Relaxed structures: Hg0.6875Cd0.3125Te/Hg0.375Cd0.625S0.3125Te0.6875 on CdTe(110)

Each layer is strained to the substrate's lattice, and an alloy is one quasirandom cell.

Bulk Hg0.375Cd0.625S0.3125Te0.6875, strained in its (110) plane (10 Cd, 6 Hg, 5 S and 11 Te atoms), relaxed in r2SCAN+rVV10:
32
Lattice="9.232 0 0 0 13.056 0 0 0 8.6856" pbc="T T T"
S 2.337 5.079 1.116
Te 6.935 5.067 1.102
Te 2.33 11.332 1.122
Te 6.882 11.306 1.128
Hg 9.202 12.936 1.058
Cd 4.616 12.992 1.107
Hg 0.18 6.586 1.162
Hg 4.506 6.588 1.156
Hg 2.307 3.393 3.128
Te 0.054 1.643 3.285
Te 4.571 1.68 3.289
Cd 6.932 3.24 3.273
S 0.052 8.212 3.254
S 4.575 8.232 3.256
Cd 6.95 9.44 3.27
Cd 2.296 9.592 3.367
Hg 9.212 6.614 5.329
Te 2.339 5.085 5.407
Te 6.854 5.081 5.408
Cd 4.59 6.819 5.412
S 2.346 11.286 5.386
Te 6.911 11.345 5.395
Cd 0.211 12.79 5.433
Cd 4.432 12.836 5.399
Cd 2.495 9.753 7.473
Te 0.056 1.672 7.557
Te 4.564 1.66 7.57
Cd 6.919 3.265 7.579
S 4.546 8.179 7.613
Te 0.033 8.284 7.601
Cd 6.699 9.583 7.597
Hg 2.314 3.439 7.736

A superlattice of the two layers (30 Cd, 34 Hg, 10 S and 54 Te atoms), relaxed in r2SCAN:
128
Lattice="9.232 0 0 0 13.056 0 0 0 35.8643" pbc="T T T"
Hg 4.599 6.647 0.97
Te 2.34 4.934 1.133
Te 6.896 4.949 1.118
Hg 0.02 6.531 1.115
Te 2.347 11.408 1.151
Te 6.888 11.409 1.223
Hg 0.006 13.002 1.189
Hg 4.611 0.049 1.287
Te 9.223 1.672 3.445
Te 4.622 8.158 3.399
Te 4.623 1.7 3.538
Hg 2.299 3.319 3.465
Hg 6.931 3.357 3.455
Te 9.215 8.151 3.465
Hg 2.295 9.768 3.464
Cd 6.919 9.799 3.529
Cd 4.611 6.547 5.728
Hg 4.606 0.008 5.81
Cd 0.003 0.055 5.763
Te 2.307 4.921 5.8
Te 6.927 4.933 5.794
Hg 0.009 6.565 5.8
Te 2.291 11.443 5.757
Te 6.938 11.454 5.807
Te 0.011 1.661 8.088
Te 4.609 1.656 8.11
Hg 2.314 3.314 8.136
Hg 6.923 3.28 8.095
Te 0.004 8.197 8.107
Te 4.613 8.177 8.052
Cd 2.315 9.817 8.068
Cd 6.916 9.807 8.102
Hg 0.01 0.009 10.381
Hg 4.608 0.006 10.402
Te 6.923 4.935 10.39
Hg 0.005 6.564 10.422
Hg 4.611 6.575 10.398
Te 2.31 11.422 10.392
Te 6.924 11.436 10.405
Te 2.31 4.927 10.453
Te 0 1.636 12.7
Te 4.622 1.646 12.703
Hg 6.931 3.276 12.674
Te 4.629 8.191 12.733
Te 9.22 8.2 12.733
Hg 2.312 9.815 12.725
Cd 6.92 9.853 12.735
Hg 2.308 3.265 12.764
Te 6.914 4.902 14.989
Hg -0.001 6.515 15.005
Cd 4.606 6.529 15.026
Te 2.308 11.467 15.028
Te 6.928 11.476 15.045
Cd 0.012 0.065 15.05
Hg 4.606 0.079 15.052
Te 2.31 4.898 15.078
Te 0.046 1.732 17.343
Hg 6.929 3.327 17.342
Te 0.025 8.119 17.335
Cd 6.916 9.706 17.25
Cd 2.315 9.763 17.273
Te 4.584 1.724 17.354
Te 4.591 8.1 17.372
Hg 2.32 3.476 17.552
Cd 4.616 12.94 19.497
Hg 9.213 12.974 19.508
S 2.313 5.04 19.644
Te 6.942 5.013 19.622
Te 2.3 11.326 19.615
Te 6.921 11.309 19.553
Hg 0.151 6.561 19.714
Hg 4.502 6.523 19.774
Hg 2.306 3.332 21.638
Te 4.566 1.612 21.719
S 0.048 8.213 21.748
Cd 6.94 9.449 21.717
Te 0.052 1.604 21.784
Cd 6.922 3.169 21.764
S 4.577 8.222 21.805
Cd 2.302 9.591 21.869
Hg 9.208 6.58 23.817
Te 6.854 5.042 23.883
Te 2.349 5.066 23.883
S 2.348 11.269 23.89
Te 6.909 11.32 23.868
Cd 0.206 12.759 23.927
Cd 4.437 12.822 23.873
Cd 4.607 6.801 23.951
Te 0.052 1.639 26.049
Cd 2.494 9.733 25.973
Te 4.571 1.63 26.053
Cd 6.922 3.242 26.067
S 4.551 8.168 26.129
Te 0.03 8.26 26.082
Cd 6.703 9.576 26.084
Hg 2.314 3.398 26.184
S 2.33 5.053 28.249
Te 6.936 5.032 28.285
Hg 4.502 6.541 28.342
Hg 0.178 6.572 28.335
Te 2.33 11.317 28.305
Te 6.884 11.291 28.307
Hg 9.204 12.922 28.253
Cd 4.616 12.98 28.297
Hg 2.291 3.383 30.255
S 0.051 8.182 30.426
S 4.574 8.203 30.417
Cd 6.949 9.403 30.435
Te 0.048 1.629 30.477
Te 4.559 1.666 30.484
Cd 6.922 3.227 30.474
Cd 2.294 9.565 30.541
Te 2.346 5.065 32.543
Hg 9.225 6.611 32.534
Te 6.867 5.064 32.623
Cd 4.604 6.801 32.576
S 2.337 11.25 32.561
Te 6.907 11.301 32.559
Cd 0.193 12.737 32.596
Cd 4.436 12.778 32.561
Te 0.023 1.567 34.733
Hg 2.32 3.234 34.724
S 4.579 8.249 34.731
Cd 2.478 9.78 34.696
Te 4.602 1.552 34.752
Cd 6.921 3.195 34.754
Te 0.015 8.309 34.79
Cd 6.729 9.675 34.856
